Relaxed structures: Fm-3m TaC(100) on Pnnm NiSb2(101)

4 cells of TaC(100) on 1 of NiSb2(101), with [01-1] along [010]; the film is strained by +2.3% and −0.1% in the plane and −0.1% along its normal. The learned potential PET-MAD placed the film on the substrate, for up to three pairs of terminations. DFT then relaxed up to 6 Å on each side of the interface, with the rest of the substrate held and the rest of the film rigid, and the same atoms of each slab alone.

The interface (24 C, 8 Ni, 16 Sb and 24 Ta atoms), relaxed in r2SCAN+rVV10:
72
Lattice="6.2945 0 0 0 6.4464 0 0 0 38.4" pbc="T T F"
Sb 0.939 2.286 7.273
Sb 2.21 5.511 7.281
Ni 0.052 0.081 8.066
Ni 3.094 3.307 8.07
Sb 4.01 0.977 8.451
Sb 5.434 4.197 8.452
Sb 0.903 0.366 10.345
Sb 2.241 3.59 10.347
Ni 3.165 1.292 10.935
Ni 6.274 4.512 10.935
Sb 5.406 2.211 11.627
Sb 4.033 5.435 11.626
Sb 2.274 1.332 13.365
Sb 0.874 4.554 13.364
Ni 0.017 2.246 14.039
Ni 3.132 5.468 14.035
Sb 4.051 3.169 14.662
Sb 5.394 6.392 14.661
Sb 0.937 2.261 16.514
Sb 2.214 5.482 16.503
Ni 3.187 3.209 17.048
Ni 6.263 6.433 17.044
Sb 4.079 1.013 17.651
Sb 5.364 4.244 17.664
C 1.595 1.385 19.999
C 4.776 1.409 20.012
C 1.604 4.609 19.997
C 4.72 4.632 20.009
Ta 3.145 3.011 20.096
Ta 0.055 6.236 20.096
Ta 0.082 2.979 20.162
Ta 3.118 6.207 20.163
C 3.175 2.998 22.229
C 0.026 6.221 22.229
Ta 1.597 1.387 22.289
Ta 4.74 1.378 22.258
C 0.024 2.997 22.254
Ta 1.605 4.612 22.288
Ta 4.755 4.6 22.257
C 3.177 6.22 22.255
Ta 3.178 3.001 24.447
Ta 0.027 6.223 24.447
C 1.598 1.383 24.499
C 4.752 1.389 24.485
Ta 0.026 2.994 24.457
C 1.603 4.609 24.498
C 4.745 4.61 24.485
Ta 3.173 6.216 24.457
Ta 1.601 1.385 26.699
Ta 4.748 1.385 26.699
C 0.028 2.997 26.699
C 3.175 2.997 26.699
Ta 1.601 4.609 26.699
Ta 4.748 4.609 26.699
C 0.028 6.22 26.699
C 3.175 6.22 26.699
C 1.603 1.385 28.941
C 4.75 1.385 28.941
Ta 0.029 2.996 28.866
Ta 3.176 2.996 28.866
C 1.603 4.609 28.941
C 4.75 4.609 28.941
Ta 0.029 6.219 28.866
Ta 3.176 6.219 28.866
Ta 1.606 1.388 30.993
Ta 4.753 1.388 30.993
Ta 1.606 4.611 30.993
Ta 4.753 4.611 30.993
C 0.032 2.998 31.207
C 3.179 2.998 31.207
C 0.032 6.221 31.207
C 3.179 6.221 31.207

The strained slab of Fm-3m TaC(100) alone (24 C and 24 Ta atoms), relaxed in r2SCAN+rVV10:
48
Lattice="6.2945 0 0 0 6.4464 0 0 0 25.6" pbc="T T F"
C 1.613 1.357 7.179
C 4.76 1.357 7.179
C 1.613 4.581 7.179
C 4.76 4.581 7.179
Ta 0.039 2.969 7.375
Ta 3.186 2.969 7.375
Ta 0.039 6.192 7.375
Ta 3.186 6.192 7.375
C 0.039 2.969 9.439
C 3.186 2.969 9.439
C 0.039 6.192 9.439
C 3.186 6.192 9.439
Ta 1.613 1.357 9.493
Ta 4.76 1.357 9.493
Ta 1.613 4.58 9.493
Ta 4.76 4.58 9.493
C 1.613 1.359 11.702
C 4.76 1.359 11.702
Ta 0.039 2.971 11.651
Ta 3.187 2.971 11.651
C 1.613 4.583 11.702
C 4.76 4.583 11.702
Ta 0.039 6.194 11.651
Ta 3.187 6.194 11.651
Ta 1.613 1.358 13.906
Ta 4.76 1.358 13.906
C 0.039 2.969 13.906
C 3.187 2.969 13.906
Ta 1.613 4.581 13.906
Ta 4.76 4.581 13.906
C 0.039 6.192 13.906
C 3.187 6.192 13.906
C 1.615 1.357 16.148
C 4.762 1.357 16.148
Ta 0.04 2.968 16.073
Ta 3.188 2.968 16.073
C 1.615 4.581 16.148
C 4.762 4.581 16.148
Ta 0.04 6.191 16.073
Ta 3.188 6.191 16.073
Ta 1.618 1.361 18.2
Ta 4.765 1.361 18.2
Ta 1.618 4.584 18.2
Ta 4.765 4.584 18.2
C 0.044 2.97 18.414
C 3.191 2.97 18.414
C 0.044 6.193 18.414
C 3.191 6.193 18.414
